Relaxed structures: Ti2CO2

In Ti2CO2, every C atom was replaced by Si or Ge. Each began in the structure of Ti2CO2, and the atoms and the lattice relaxed within its symmetry.

Ti2GeO2 (I-4m2), unstable to distortion according to a learned potential, relaxed in PBE+D3(BJ) (VASP):
{"group": "I-4m2", "cell": {"a": 3.102, "c": 16.705}, "sites": [["Ge", "2b", 0, 0, 0.5], ["O", "4e", 0, 0, 0.1868], ["Ti", "4f", 0, 0.5, 0.1318]]}
